Relaxed point defects in AlIn3As4 (P-43m)

Each is one defect in a periodic cell, named by the atoms that it adds and removes. Nearby atoms may have rearranged, and its site needn't be the most stable one. Unless it was free, the lattice is the bulk crystal's, which may come from another functional.

In in place of one As atom (Al6As23In19, charge -1, atomic moments summing to 0.6 μB), relaxed in r2SCAN:
48
Lattice="-5.9944 -5.9944 5.9944 -5.9944 5.9944 5.9944 -5.9944 0 -11.9887" pbc="T T T"
In -8.991 -0.009 -8.988
As -10.51 -1.454 -7.387
As -7.499 1.457 -7.385
In -8.865 -3.049 -5.951
Al -11.99 -0.026 -5.98
Al -6.01 0.041 -6.021
In -9.039 3.02 -5.975
In -10.673 -4.63 -4.657
As -7.375 -1.393 -4.556
As -10.561 1.431 -4.559
As -4.574 1.467 -4.6
As -13.408 -1.442 -4.514
In -3.042 0.002 -3.069
In -5.98 -2.964 -2.983
In -14.969 0.002 -2.973
In -8.997 -0.01 -3.009
In -11.964 3.032 -3.04
In -11.951 -3.025 -2.898
As -13.342 1.446 -1.481
As -7.434 1.442 -1.453
As -10.547 4.61 -1.463
As -10.54 -1.389 -1.386
As -4.54 -1.427 -1.435
In -8.97 -2.957 0.017
Al -11.972 0.029 0.015
Al -5.991 0.005 -0.025
In -9.018 3.001 -0.031
As -13.421 -1.413 1.433
As -4.538 1.406 1.394
As -7.444 4.529 1.422
As -7.402 -1.408 1.453
As -10.554 1.458 1.456
In -5.994 2.927 2.939
In -11.989 -2.982 2.989
In -5.973 -2.976 3.027
In -8.994 0.005 3.004
In -14.879 0.104 3.051
As -7.503 -4.561 4.465
As -4.593 4.498 4.479
As -10.547 -1.438 4.573
As -7.424 1.418 4.563
As -13.344 1.478 4.641
Al -6.135 5.885 5.831
In -8.955 -2.991 6.004
Al -11.971 -0.019 6.036
In -9.031 2.938 6.001
As -7.493 4.512 7.398
As -10.566 1.415 7.471

One interstitial Al atom (Al13As48In36, charge +3), relaxed in r2SCAN:
97
Lattice="5.9944 11.9887 5.9944 5.9944 5.9944 -11.9887 -5.9944 11.9887 -5.9944" pbc="T T T"
In 2.997 17.988 -14.796
As 4.527 13.404 -13.403
As 1.397 16.504 -13.392
As 4.601 19.447 -13.378
As 4.579 25.428 -13.39
Al 6.001 11.998 -11.976
Al 0.004 17.982 -11.971
Al 5.996 17.961 -11.961
In 2.999 20.978 -11.952
In 2.995 14.976 -11.949
As 4.557 10.545 -10.581
As -1.483 16.569 -10.571
As 1.428 19.41 -10.552
As 1.422 13.389 -10.542
As 4.551 16.544 -10.542
As 4.56 22.545 -10.544
As 7.389 25.369 -10.526
In 0.062 15.075 -9.075
In 0.016 8.983 -8.998
In 3.029 11.993 -8.98
In 5.994 14.985 -8.988
In 2.991 17.982 -8.989
In 8.961 17.985 -8.989
In 0.007 20.978 -8.991
In 5.986 20.963 -8.996
In 8.99 23.943 -8.988
In 2.993 23.981 -9
In 5.968 26.964 -8.996
In 5.937 9.083 -8.903
As 1.463 10.535 -7.451
As 4.573 7.399 -7.442
As 7.476 10.574 -7.416
As -1.463 13.39 -7.392
As 4.585 13.414 -7.426
As 1.434 16.538 -7.408
As 7.419 16.55 -7.433
As 4.563 19.401 -7.434
As 10.536 19.423 -7.442
As 1.439 22.545 -7.443
As 7.423 22.532 -7.436
As 4.56 25.4 -7.431
In 3.035 8.995 -6.001
Al -2.997 11.991 -5.996
Al 0.121 11.973 -5.992
Al 6.004 11.982 -5.986
In 3.026 14.97 -6.002
In 8.963 14.988 -5.999
In -2.995 15.18 -5.995
Al 0.001 17.992 -6.002
Al 5.986 17.969 -5.998
Al 11.875 17.971 -5.996
In 2.997 20.97 -6.039
In 8.97 20.967 -5.999
Al 5.998 23.967 -6.017
As 1.426 7.444 -4.6
As -1.472 10.578 -4.589
As 4.575 10.552 -4.562
As -4.53 13.395 -4.597
As 1.456 13.432 -4.555
As 7.426 13.421 -4.565
As 4.563 16.539 -4.567
As 10.525 16.536 -4.55
As 1.464 19.407 -4.582
As 7.415 19.413 -4.575
As 4.588 22.505 -4.599
As -1.397 16.589 -4.515
In 2.998 23.986 -3.188
In -0.071 20.897 -3.091
In 2.996 6.043 -2.998
In 3.025 11.989 -3.007
In 0.022 14.977 -2.992
In 5.992 14.974 -3.005
In 2.996 17.95 -3.012
In 8.967 17.991 -3.009
In 0.068 8.906 -2.906
As 1.396 4.599 -1.483
As 7.424 16.55 -1.451
As 4.601 19.369 -1.472
As 4.567 7.439 -1.429
As 1.439 10.58 -1.444
As 4.567 13.419 -1.437
As 1.443 16.542 -1.438
As 1.474 22.57 -1.411
In 2.999 8.992 -0.001
Al 5.992 11.97 -0.03
In 2.996 14.964 -0.009
In 8.991 14.986 -0.042
Al -0.002 17.943 -0.006
Al 5.999 17.945 0.004
In 3 20.781 -0.005
As 1.432 7.442 1.428
As 4.553 10.584 1.436
As 1.428 13.421 1.426
As 7.387 13.459 1.385
As 4.547 16.539 1.425
In 3.004 6.043 3.004
In 5.97 14.979 2.988

As in place of one In atom (Al12As49In35, charge +2), relaxed in r2SCAN:
96
Lattice="5.9944 11.9887 5.9944 5.9944 5.9944 -11.9887 -5.9944 11.9887 -5.9944" pbc="T T T"
As 1.394 19.507 -16.466
In 3.015 17.983 -14.913
As 4.57 13.388 -13.389
As 1.441 16.53 -13.425
As 4.546 25.392 -13.411
In -2.989 14.987 -11.999
In 3.014 14.979 -11.977
Al 0.066 17.998 -12.005
In 3.023 20.921 -11.975
As 1.436 13.42 -10.556
As -1.435 16.594 -10.599
As 4.557 16.561 -10.557
As 4.543 22.551 -10.561
As 7.417 25.407 -10.559
As 4.586 10.488 -10.476
As 1.432 19.428 -10.544
As 5.988 8.995 -8.992
In -0.007 15.005 -8.991
In 5.992 15.007 -8.991
In 3.004 17.988 -8.985
In 5.996 20.97 -8.992
In 2.99 23.983 -8.988
In 5.992 26.955 -8.99
In 2.969 12.014 -8.927
As 4.602 7.516 -7.504
As 7.392 10.477 -7.515
As 1.386 10.575 -7.428
As -1.465 13.439 -7.413
As 4.561 13.443 -7.429
As 1.432 16.564 -7.434
As 7.429 16.564 -7.433
As 4.557 19.427 -7.424
As 1.434 22.552 -7.427
As 7.443 22.559 -7.423
As 4.568 25.404 -7.423
In 2.971 9.069 -5.987
Al -0.025 12.005 -5.972
Al 5.934 11.965 -6.015
In 2.986 14.998 -5.991
In 8.974 14.979 -6.009
In -2.982 15.064 -6.005
Al 0.019 18.002 -5.99
Al 5.975 17.972 -6.006
Al 11.926 18 -5.966
In 8.965 20.923 -6.012
In 2.992 20.986 -5.988
Al 5.991 23.966 -5.983
As 1.444 7.441 -4.591
As 1.432 13.427 -4.569
As 7.423 13.381 -4.61
As 10.541 16.532 -4.556
As -1.402 16.559 -4.558
As 4.552 16.554 -4.562
As 7.384 19.426 -4.57
As -1.468 10.57 -4.545
As 4.554 10.557 -4.543
As 1.429 19.442 -4.543
As 4.541 22.561 -4.55
In 8.97 17.99 -3.064
In -2.989 6.002 -3.005
In 3.012 6.024 -3.008
In 0.004 8.986 -2.982
In 5.994 8.996 -2.976
In 2.999 12.016 -2.99
In 0.029 14.99 -2.993
In 6.004 14.979 -3.029
In 2.999 17.997 -2.997
In -0.013 20.997 -2.971
In 5.961 20.987 -2.996
In 2.975 23.994 -2.994
As 1.439 4.575 -1.464
As 7.456 16.565 -1.454
As 4.566 7.429 -1.424
As 1.444 10.559 -1.442
As -1.392 13.423 -1.426
As 4.584 13.434 -1.436
As 1.446 16.556 -1.436
As 4.556 19.428 -1.423
As 1.425 22.59 -1.385
Al 0.06 5.977 0.017
In 3.013 9.005 -0.007
Al 0.022 11.975 0.012
Al 5.997 11.989 0.002
In 3.014 14.991 -0.006
Al 0.003 17.966 -0.002
Al 6.001 17.984 -0.019
In 2.984 20.98 0.008
As 1.432 7.454 1.43
As 4.561 10.567 1.441
As 1.44 13.436 1.423
As 7.426 13.439 1.421
As 4.57 16.567 1.425
In 3.017 6.018 2.934
In 2.991 11.997 2.988
In 5.993 14.993 2.978
As 4.565 13.432 4.55

As in place of one Al atom (Al11As49In36, charge +2), relaxed in r2SCAN:
96
Lattice="5.9944 11.9887 5.9944 5.9944 5.9944 -11.9887 -5.9944 11.9887 -5.9944" pbc="T T T"
In 0.065 14.951 -14.952
As 1.441 16.547 -13.405
Al 0.006 11.984 -11.98
In -2.98 14.998 -11.999
In 3.012 14.974 -11.972
Al 0.005 17.975 -11.971
In 2.999 20.972 -11.979
In 2.967 9.024 -11.931
As 1.428 13.427 -10.557
As -1.437 16.551 -10.55
As 1.429 19.419 -10.556
As 4.559 22.543 -10.552
As 4.554 10.577 -10.55
As 4.551 16.559 -10.548
In 2.966 6.068 -8.958
In -0.008 9.003 -8.976
In 5.934 9.021 -8.959
In 2.99 12.013 -8.979
In -2.962 12.061 -9.024
In 0.017 15.001 -8.993
In 5.975 14.975 -9.002
In 2.993 17.992 -8.984
In 0.001 20.979 -8.99
In 5.985 20.973 -8.989
In 2.998 23.979 -8.996
As 4.566 7.429 -7.403
As 7.443 10.547 -7.436
As 1.44 10.557 -7.433
As -1.405 13.423 -7.425
As 4.569 13.423 -7.421
As 1.44 16.557 -7.421
As 7.408 16.551 -7.435
As 4.563 19.419 -7.419
As 1.439 22.549 -7.437
As 7.429 22.54 -7.44
As 4.561 25.411 -7.434
In -2.961 15.017 -6.058
In 8.964 14.956 -6.058
Al 0.01 5.989 -5.99
In 2.998 9.008 -5.98
As -5.993 11.986 -5.994
Al 0.02 11.981 -5.99
Al 6 11.981 -6
In 3.001 14.985 -5.996
Al -0.004 17.975 -5.991
Al 5.98 17.977 -5.991
In 2.99 20.978 -6.003
In -2.961 8.958 -5.932
As 1.435 7.433 -4.57
As -1.414 10.552 -4.555
As 4.57 10.563 -4.556
As -4.549 13.433 -4.553
As 1.436 13.424 -4.568
As 7.436 13.43 -4.563
As 4.554 16.555 -4.557
As 1.433 19.424 -4.556
As 7.402 19.427 -4.563
As 4.545 22.539 -4.559
As -1.439 16.541 -4.547
As 10.546 16.545 -4.547
In 0.059 3.028 -3.029
In -2.981 5.991 -2.983
In 3.012 6.019 -3.006
In 0.019 8.979 -2.985
In -2.958 11.933 -2.96
In 3.006 11.998 -3.003
In 0.012 14.977 -2.997
In 5.989 14.983 -3.006
In 2.994 17.985 -2.998
In -0.061 20.95 -3.027
As 7.432 16.545 -1.452
As 1.44 4.583 -1.443
As -1.426 7.428 -1.429
As 4.571 7.429 -1.428
As 1.442 10.564 -1.445
As -1.426 13.432 -1.428
As 4.572 13.424 -1.434
As 1.438 16.549 -1.438
As -1.429 19.393 -1.431
As 4.558 19.417 -1.436
As 1.45 22.539 -1.446
Al 0.003 5.997 0.002
In 2.989 8.982 -0.021
Al 0.003 11.967 0.002
Al 6 11.983 -0.015
In 3.003 14.98 -0.012
Al 0.004 17.957 0.003
As 1.429 7.434 1.426
As 4.556 10.557 1.413
As 1.43 13.439 1.426
As 7.43 13.432 1.406
As 4.551 16.546 1.433
As 1.437 19.396 1.433
In 2.986 5.993 2.984
In 2.96 11.932 2.959
As 4.547 13.436 4.545
